Relaxed point defects in TiZr3O8 (P-1)

Each is one defect in a periodic cell, named by the atoms that it adds and removes. Nearby atoms may have rearranged, and its site needn't be the most stable one. Unless it was free, the lattice is the bulk crystal's, which may come from another functional.

Zr in place of one O atom (O63Ti8Zr25, charge +5, atomic moments summing to 0.9 μB), loosely relaxed in r2SCAN:
96
Lattice="1.5204 -0.0986 -10.6404 -9.4256 -0.2571 -5.4492 0.9699 10.0668 -5.1898" pbc="T T T"
O -4.972 8.86 -19.034
Zr -6.108 6.965 -17.363
Zr -3.48 9.79 -17.108
O -7.438 5.643 -16.668
O -5.395 8.829 -16.384
O -5.528 3.527 -16.104
O -0.186 8.611 -16.071
O -5.172 6.081 -15.65
O -3.126 3.709 -15.259
O -2.921 8.848 -15.322
O 2.173 8.934 -15.223
Ti -6.702 4.872 -14.961
Zr -1.471 4.945 -14.761
Zr -4.479 2.496 -14.38
Zr -4.197 7.527 -14.377
Zr 0.893 7.543 -14.388
O -7.69 1.129 -14.333
O -7.614 6.194 -14.019
O -2.64 6.28 -13.827
O -3.125 0.994 -13.665
O -0.916 3.289 -13.688
O -5.796 8.673 -13.623
O -6.005 3.75 -13.448
O -0.624 8.529 -13.356
O -0.201 5.892 -13.035
Zr -7.418 -0.181 -12.887
O -5.179 6.262 -12.905
O -3.493 3.35 -12.7
O 1.51 3.499 -12.669
O -3.278 8.452 -12.662
O -5.764 1.234 -12.531
O 1.719 8.533 -12.514
Zr -6.85 7.09 -12.18
Zr -1.873 2.148 -12.141
Zr -1.736 7.117 -12.095
Zr -7.215 2.663 -11.969
Zr -4.39 9.836 -11.783
Zr -4.563 4.697 -11.698
Ti 0.535 4.735 -11.656
Ti 0.234 9.679 -11.53
O -8.132 0.88 -11.316
O -8.131 5.667 -11.335
O -3.073 5.958 -11.144
O -3.281 1.078 -11.02
O -6.062 8.633 -10.987
O -0.947 3.641 -10.947
O -1.08 8.617 -10.664
O -6.052 3.505 -10.616
O -0.782 1.053 -10.503
O -0.584 6.139 -10.401
O -5.918 6.065 -10.317
O -8.635 3.59 -10.208
O -3.68 3.805 -10.004
O 1.324 3.956 -9.953
O -3.72 8.889 -9.984
O 1.317 9.016 -9.945
Ti -7.708 -0.221 -9.58
Ti -7.352 4.981 -9.559
Zr -2.309 -0.004 -9.452
Zr -2.151 5.041 -9.443
Zr 0.002 2.533 -9.245
Zr -4.967 7.563 -9.102
Zr 0.089 7.585 -9.026
Zr -4.939 2.648 -8.929
O -8.567 1.18 -8.741
O -8.38 6.213 -8.656
O -3.39 6.338 -8.525
O -3.558 1.184 -8.39
O -1.666 3.336 -8.394
O -6.63 3.815 -8.112
O -1.42 8.6 -8.032
O -6.183 1.22 -7.9
O -0.949 0.948 -7.755
O -0.96 5.982 -7.69
O -5.988 6.354 -7.583
O 0.592 3.637 -7.402
O -4.046 8.436 -7.363
O -4.132 3.479 -7.294
O 0.905 8.542 -7.203
Zr -7.742 2.214 -6.949
Zr -2.501 2.185 -6.809
Zr -2.524 7.169 -6.765
Zr -5.435 4.733 -6.354
Ti -0.324 9.706 -6.405
O -9.128 0.696 -6.331
Ti -0.249 4.893 -6.264
O -3.976 1.057 -5.801
O -3.849 5.946 -5.825
O -1.662 3.704 -5.552
O -6.776 1.11 -5.229
O -1.527 1.099 -5.146
O -1.361 6.18 -5.061
Ti -8.21 -0.156 -5.016
Zr -3.204 0.061 -4.119
Zr -0.73 2.597 -3.857
O -1.963 0.976 -2.463

Ti in place of one O atom (O63Ti9Zr24, charge +2), loosely relaxed in r2SCAN:
96
Lattice="1.5204 -0.0986 -10.6404 -9.4256 -0.2571 -5.4492 0.9699 10.0668 -5.1898" pbc="T T T"
O -5.081 8.682 -18.812
Zr -6.089 7.005 -17.433
Zr -3.596 9.658 -17.078
O -7.46 5.68 -16.673
O -5.329 8.582 -16.185
O -5.515 3.491 -16.149
O -0.127 8.651 -16.142
O -5.161 6.013 -15.651
O -3.083 3.737 -15.312
O -2.91 8.8 -15.292
O 2.207 8.928 -15.235
Ti -6.752 -0.15 -15.059
Ti -6.701 4.924 -14.983
Zr -1.476 4.987 -14.812
Zr -4.413 2.462 -14.431
Zr -4.273 7.537 -14.373
Zr 0.921 7.567 -14.436
O -7.858 1.087 -13.969
O -7.603 6.231 -14.019
O -2.89 1.144 -13.87
O -2.667 6.314 -13.884
O -0.923 3.338 -13.694
O -5.937 3.783 -13.53
O -5.806 8.739 -13.471
O -0.604 8.541 -13.431
O -5.557 1.147 -12.963
O -0.221 5.905 -13.043
O -5.235 6.316 -12.874
O -3.501 3.339 -12.687
O -3.315 8.456 -12.654
O 1.457 3.471 -12.595
O 1.753 8.585 -12.543
Ti -7.306 -0.226 -12.395
Zr -7.058 2.461 -12.27
Zr -1.863 2.124 -12.2
Zr -1.754 7.145 -12.125
Zr -6.894 7.167 -12.086
Ti 0.35 9.679 -11.786
Zr -4.623 4.699 -11.733
Zr -4.53 9.753 -11.713
Ti 0.503 4.745 -11.648
O -8.187 5.707 -11.356
O -3.277 0.966 -11.193
O -3.066 5.924 -11.215
O -0.978 3.66 -10.969
O -6.934 0.968 -10.791
O -6.159 3.536 -10.761
O -6.106 8.607 -10.814
O -0.982 8.649 -10.798
O -0.813 1.099 -10.501
O -0.614 6.157 -10.412
O -5.931 6.053 -10.317
O -3.791 3.83 -9.998
O -3.711 8.871 -9.969
O 1.366 9.102 -9.97
O 1.311 3.957 -9.901
Ti -7.413 4.937 -9.615
Ti -7.68 -0.167 -9.479
Zr -2.352 0.017 -9.519
Zr -2.196 5.046 -9.48
Zr -0.023 2.535 -9.203
Zr -5.032 7.569 -9.095
Zr 0.136 7.634 -9.122
Zr -5.115 2.627 -9.036
O -8.657 1.156 -8.679
O -8.382 6.223 -8.686
O -3.638 1.254 -8.577
O -3.411 6.352 -8.572
O -1.69 3.367 -8.422
O -6.706 3.806 -8.178
O -1.479 8.48 -8.245
O -1.15 0.958 -7.841
O -6.24 1.227 -7.796
O -0.966 5.938 -7.708
O -5.963 6.31 -7.595
O -4.232 3.44 -7.373
O -4.033 8.469 -7.373
O 0.564 3.508 -7.279
O 0.888 8.613 -7.244
Zr -2.604 2.196 -6.867
Zr -7.819 2.157 -6.844
Zr -2.468 7.198 -6.82
Zr -5.443 4.722 -6.391
Ti -0.264 4.856 -6.267
Ti -0.142 9.847 -6.273
O -9.163 0.782 -6.072
O -3.964 0.964 -5.934
O -3.824 5.95 -5.907
O -1.764 3.722 -5.601
O -1.471 1.137 -5.23
O -6.796 1.073 -5.122
O -1.374 6.214 -5.083
O 0.593 3.966 -4.617
Zr -3.109 0.024 -4.219
Zr -0.791 2.601 -3.86
O -1.897 0.95 -2.475

Ti in place of one O atom (O63Ti9Zr24, charge +4, atomic moments summing to 1.8 μB), loosely relaxed in r2SCAN:
96
Lattice="1.5204 -0.0986 -10.6404 -9.4256 -0.2571 -5.4492 0.9699 10.0668 -5.1898" pbc="T T T"
O -5.047 8.74 -18.917
Zr -6.069 7.016 -17.429
Zr -3.465 9.725 -17.129
O -7.444 5.689 -16.684
O -5.325 8.764 -16.318
O -5.515 3.52 -16.128
O -0.156 8.633 -16.121
O -5.168 6.087 -15.665
Ti -6.768 -0.22 -15.262
O -3.098 3.725 -15.29
O -2.891 8.812 -15.335
O 2.211 8.84 -15.333
Ti -6.697 4.919 -15.003
Zr -1.476 4.97 -14.791
Zr -4.418 2.474 -14.406
Zr 0.915 7.546 -14.444
Zr -4.232 7.558 -14.387
O -7.812 1.061 -14.029
O -7.598 6.211 -14.021
O -2.66 6.313 -13.87
O -3.011 1.033 -13.737
O -0.931 3.308 -13.698
O -5.78 8.765 -13.563
O -5.936 3.787 -13.505
O -0.578 8.528 -13.384
O -0.22 5.891 -13.047
O -5.203 6.327 -12.878
O -5.629 1.175 -12.737
O -3.49 3.339 -12.688
O -3.283 8.484 -12.676
Ti -7.287 -0.215 -12.595
O 1.475 3.485 -12.619
O 1.794 8.659 -12.568
Zr -1.857 2.135 -12.158
Zr -7.092 2.568 -12.203
Zr -6.873 7.146 -12.114
Zr -1.765 7.122 -12.117
Zr -4.604 4.698 -11.723
Ti 0.52 4.749 -11.657
Ti 0.277 9.614 -11.742
Zr -4.479 9.791 -11.74
O -8.164 5.684 -11.36
O -3.071 5.926 -11.193
O -3.271 1.035 -11.084
O -7.61 0.952 -11.012
O -0.953 3.651 -10.961
O -6.072 8.622 -10.884
O -1.032 8.634 -10.757
O -6.13 3.467 -10.708
O -0.808 1.069 -10.477
O -0.605 6.144 -10.415
O -5.928 6.03 -10.317
O -3.76 3.823 -10.002
O -3.688 8.863 -9.995
O 1.339 9.034 -10.01
O 1.335 3.95 -9.922
Ti -7.404 4.941 -9.576
Ti -7.793 -0.205 -9.503
Zr -2.342 0.017 -9.472
Zr -2.177 5.022 -9.47
Zr -0.01 2.523 -9.228
Zr -4.998 7.561 -9.125
Zr 0.113 7.582 -9.081
Zr -5.04 2.652 -8.962
O -8.374 6.238 -8.666
O -8.673 1.112 -8.63
O -3.387 6.342 -8.567
O -3.627 1.22 -8.471
O -1.682 3.326 -8.424
O -6.665 3.844 -8.148
O -1.405 8.551 -8.127
O -1.102 0.934 -7.785
O -6.239 1.263 -7.798
O -0.95 5.949 -7.708
O -5.951 6.353 -7.584
O -4.004 8.447 -7.412
O -4.178 3.481 -7.332
O 0.563 3.538 -7.329
O 0.957 8.625 -7.299
Zr -7.825 2.161 -6.83
Zr -2.57 2.194 -6.822
Zr -2.487 7.172 -6.81
Zr -5.443 4.74 -6.374
Ti -0.216 9.755 -6.369
Ti -0.253 4.866 -6.255
O -9.192 0.748 -6.131
O -3.828 5.95 -5.872
O -3.988 1.031 -5.84
O -1.729 3.714 -5.579
O -1.472 1.102 -5.2
O -6.823 1.085 -5.111
O -1.365 6.195 -5.081
O 0.639 3.946 -4.637
Zr -3.143 0.039 -4.171
Zr -0.778 2.597 -3.848
O -1.927 0.976 -2.469

Ti in place of one O atom (O63Ti9Zr24, charge +6), loosely relaxed in r2SCAN:
96
Lattice="1.5204 -0.0986 -10.6404 -9.4256 -0.2571 -5.4492 0.9699 10.0668 -5.1898" pbc="T T T"
O -5.031 8.876 -18.98
Zr -6.127 7.032 -17.358
Zr -3.466 9.795 -17.104
O -7.464 5.681 -16.659
O -5.414 8.91 -16.34
O -5.507 3.544 -16.105
O -0.196 8.615 -16.094
O -5.203 6.117 -15.632
O -3.111 3.723 -15.273
O -2.921 8.839 -15.328
Ti -6.704 4.877 -14.959
Ti -6.766 9.756 -14.857
Zr -1.465 4.941 -14.753
Zr -4.45 2.512 -14.39
Zr -4.192 7.526 -14.353
Zr 0.91 7.536 -14.43
O -7.784 0.921 -14.211
O -7.636 6.157 -13.987
O -2.648 6.282 -13.817
O -3.107 0.997 -13.66
O -0.899 3.264 -13.706
O -5.803 8.744 -13.639
O -6.005 3.738 -13.444
O -0.548 8.536 -13.339
O -0.212 5.878 -13.041
O -5.212 6.305 -12.869
Ti -7.253 -0.142 -12.824
O -3.48 3.358 -12.705
O -3.269 8.483 -12.669
O 1.826 8.754 -12.553
O -5.796 1.216 -12.508
Zr -1.858 2.144 -12.141
Zr -6.891 7.104 -12.136
Zr -1.745 7.115 -12.098
Zr -7.233 2.655 -11.956
Zr -4.582 4.693 -11.707
Ti 0.549 4.725 -11.68
Zr -4.399 9.842 -11.747
Ti 0.292 9.675 -11.616
O -8.153 0.792 -11.414
O -8.171 5.677 -11.311
O -3.093 5.965 -11.15
O -3.272 1.076 -11.023
O -0.928 3.641 -10.959
O -6.054 8.635 -10.95
O -1.031 8.677 -10.757
O -6.069 3.5 -10.617
O -0.782 1.041 -10.486
O -0.618 6.146 -10.411
O -5.945 6.054 -10.278
O -8.624 3.545 -10.238
O -3.694 3.801 -10.023
O 1.366 3.897 -9.985
O -3.69 8.877 -9.981
O 1.343 8.916 -10
Ti -7.374 4.976 -9.547
Zr -2.178 5.027 -9.454
Zr -2.33 0.008 -9.444
Zr -0.002 2.529 -9.256
Zr -4.975 7.572 -9.092
Zr 0.084 7.534 -9.033
Zr -4.962 2.677 -8.917
O -8.508 1.103 -8.789
O -8.389 6.238 -8.626
O -3.417 6.33 -8.527
O -3.59 1.207 -8.397
O -1.662 3.315 -8.419
O -6.636 3.862 -8.105
O -1.417 8.571 -8.07
O -6.157 1.296 -7.783
O -1.058 0.927 -7.744
O -0.977 5.965 -7.699
O -5.997 6.425 -7.534
O 0.597 3.63 -7.424
O -4.047 8.449 -7.376
O -4.123 3.532 -7.305
O 0.932 8.571 -7.296
Zr -7.747 2.217 -6.89
Zr -2.533 2.206 -6.803
Zr -2.539 7.169 -6.773
Zr -5.442 4.778 -6.353
Ti -0.307 9.675 -6.431
O -9.141 0.712 -6.281
Ti -0.262 4.883 -6.277
O -3.971 1.076 -5.774
O -3.852 5.971 -5.805
O -1.658 3.696 -5.55
O -6.819 1.104 -5.153
O -1.458 1.058 -5.18
O -1.362 6.178 -5.065
Ti -8.254 -0.174 -4.938
O 0.688 8.906 -4.743
Zr -3.182 0.061 -4.121
Zr -0.705 2.566 -3.86
O -1.941 0.966 -2.476
O 0.008 3.594 -2.063

Ti in place of one O atom (O63Ti9Zr24, charge +3, atomic moments summing to 0.8 μB), loosely relaxed in r2SCAN:
96
Lattice="1.5204 -0.0986 -10.6404 -9.4256 -0.2571 -5.4492 0.9699 10.0668 -5.1898" pbc="T T T"
O -5.07 8.696 -18.854
Zr -6.071 7.029 -17.439
Zr -3.518 9.681 -17.095
O -7.452 5.693 -16.677
O -5.319 8.673 -16.245
O -5.509 3.509 -16.142
O -0.138 8.645 -16.138
O -5.162 6.057 -15.665
O -3.081 3.734 -15.306
O -2.893 8.802 -15.307
O 2.201 8.902 -15.258
Ti -6.738 -0.189 -15.171
Ti -6.695 4.935 -15.002
Zr -1.475 4.982 -14.802
Zr -4.397 2.47 -14.424
Zr -4.26 7.555 -14.381
Zr 0.915 7.556 -14.444
O -7.838 1.063 -13.988
O -7.601 6.221 -14.014
O -2.67 6.312 -13.878
O -2.928 1.104 -13.823
O -0.926 3.328 -13.69
O -5.914 3.796 -13.525
O -5.808 8.751 -13.516
O -0.591 8.532 -13.412
O -0.222 5.9 -13.047
O -5.559 1.154 -12.865
O -5.22 6.328 -12.879
O -3.489 3.338 -12.685
O -3.307 8.471 -12.669
O 1.463 3.478 -12.593
Ti -7.291 -0.21 -12.501
O 1.768 8.633 -12.534
Zr -7.041 2.506 -12.276
Zr -1.853 2.129 -12.182
Zr -1.766 7.132 -12.125
Zr -6.89 7.154 -12.102
Ti 0.301 9.629 -11.761
Zr -4.614 4.7 -11.734
Zr -4.513 9.772 -11.729
Ti 0.511 4.752 -11.649
O -8.178 5.689 -11.36
O -3.074 5.929 -11.202
O -3.256 0.988 -11.15
O -0.962 3.655 -10.961
O -7.232 0.982 -10.872
O -6.104 8.618 -10.849
O -1.026 8.641 -10.79
O -6.146 3.505 -10.746
O -0.801 1.087 -10.484
O -0.615 6.148 -10.416
O -5.933 6.046 -10.326
O -3.775 3.823 -10.005
O -3.714 8.87 -9.983
O 1.317 9.071 -9.961
O 1.327 3.958 -9.897
Ti -7.415 4.942 -9.599
Ti -7.753 -0.184 -9.487
Zr -2.339 0.018 -9.493
Zr -2.19 5.031 -9.476
Zr -0.014 2.529 -9.211
Zr -5.013 7.557 -9.114
Zr 0.114 7.598 -9.099
Zr -5.084 2.642 -9.004
O -8.376 6.239 -8.678
O -8.681 1.133 -8.647
O -3.405 6.338 -8.567
O -3.628 1.245 -8.541
O -1.682 3.348 -8.421
O -6.696 3.819 -8.167
O -1.476 8.485 -8.224
O -1.128 0.943 -7.81
O -6.241 1.244 -7.805
O -0.957 5.93 -7.706
O -5.956 6.324 -7.599
O -4.21 3.461 -7.358
O -4.019 8.454 -7.394
O 0.565 3.491 -7.278
O 0.887 8.601 -7.245
Zr -7.815 2.167 -6.839
Zr -2.589 2.193 -6.847
Zr -2.468 7.183 -6.817
Zr -5.44 4.736 -6.385
Ti -0.258 4.845 -6.257
Ti -0.166 9.821 -6.295
O -9.168 0.772 -6.094
O -3.973 0.987 -5.904
O -3.825 5.956 -5.89
O -1.754 3.72 -5.593
O -1.471 1.125 -5.212
O -6.797 1.083 -5.12
O -1.37 6.207 -5.083
O 0.591 3.977 -4.601
Zr -3.122 0.024 -4.201
Zr -0.793 2.6 -3.848
O -1.91 0.95 -2.466

Ti in place of one O atom (O63Ti9Zr24, charge +5, atomic moments summing to 0.9 μB), loosely relaxed in r2SCAN:
96
Lattice="1.5204 -0.0986 -10.6404 -9.4256 -0.2571 -5.4492 0.9699 10.0668 -5.1898" pbc="T T T"
O -5.032 8.854 -18.976
Zr -6.124 7.037 -17.371
Zr -3.486 9.776 -17.102
O -7.455 5.677 -16.662
O -5.403 8.879 -16.33
O -5.507 3.54 -16.109
O -0.194 8.618 -16.107
O -5.192 6.109 -15.634
O -3.112 3.729 -15.271
O -2.927 8.84 -15.322
Ti -6.701 4.877 -14.961
Zr -1.465 4.956 -14.76
Zr -4.448 2.509 -14.393
Zr -4.202 7.531 -14.354
Zr 0.912 7.543 -14.427
O -7.785 0.918 -14.188
O -7.624 6.169 -13.999
O -2.642 6.294 -13.827
O -3.092 1.013 -13.689
O -0.908 3.283 -13.702
O -5.784 8.733 -13.593
O -5.999 3.738 -13.45
O -0.576 8.53 -13.378
O -0.206 5.885 -13.04
O -5.205 6.296 -12.869
Ti -7.296 -0.152 -12.763
O -3.484 3.354 -12.701
O 1.519 3.501 -12.689
O -3.264 8.478 -12.663
O 1.806 8.676 -12.587
O -5.787 1.211 -12.492
Zr -1.86 2.139 -12.146
Zr -6.882 7.114 -12.141
Zr -1.727 7.132 -12.095
Zr -7.229 2.63 -11.96
Zr -4.422 9.818 -11.756
Zr -4.579 4.692 -11.704
Ti 0.545 4.731 -11.669
Ti 0.345 9.68 -11.631
O -8.16 0.806 -11.342
O -8.166 5.679 -11.327
O -3.069 5.948 -11.169
O -3.271 1.061 -11.044
O -0.932 3.636 -10.956
O -6.065 8.632 -10.928
O -1.002 8.656 -10.734
O -6.07 3.496 -10.623
O -0.785 1.044 -10.49
O -0.601 6.136 -10.41
O -5.939 6.054 -10.288
O -8.632 3.551 -10.238
O -3.699 3.807 -10.013
O 1.365 3.896 -9.976
O -3.693 8.87 -9.99
O 1.37 8.951 -9.997
Ti -7.727 -0.257 -9.612
Ti -7.376 4.968 -9.56
Zr -2.17 5.035 -9.456
Zr -2.325 0.007 -9.449
Zr -0.005 2.518 -9.246
Zr -4.995 7.586 -9.092
Zr 0.098 7.57 -9.061
Zr -4.967 2.674 -8.919
O -8.549 1.131 -8.738
O -8.387 6.215 -8.642
O -3.412 6.338 -8.54
O -3.585 1.214 -8.417
O -1.661 3.327 -8.415
O -6.639 3.854 -8.11
O -1.41 8.579 -8.074
O -1.035 0.949 -7.76
O -6.177 1.279 -7.808
O -0.971 5.97 -7.706
O -5.993 6.411 -7.543
O 0.603 3.624 -7.422
O -4.04 8.452 -7.38
O -4.132 3.519 -7.3
O 0.94 8.582 -7.303
Zr -7.765 2.205 -6.888
Zr -2.532 2.191 -6.804
Zr -2.529 7.172 -6.786
Zr -5.445 4.772 -6.357
Ti -0.3 9.679 -6.429
Ti -0.259 4.883 -6.285
O -9.147 0.714 -6.246
O -3.989 1.059 -5.806
O -3.847 5.968 -5.821
O -1.666 3.709 -5.561
O -6.821 1.102 -5.154
O -1.509 1.099 -5.16
O -1.36 6.182 -5.071
Ti -8.259 -0.169 -4.884
O 0.686 8.903 -4.751
Zr -3.176 0.06 -4.144
Zr -0.73 2.574 -3.864
O -1.942 0.973 -2.474
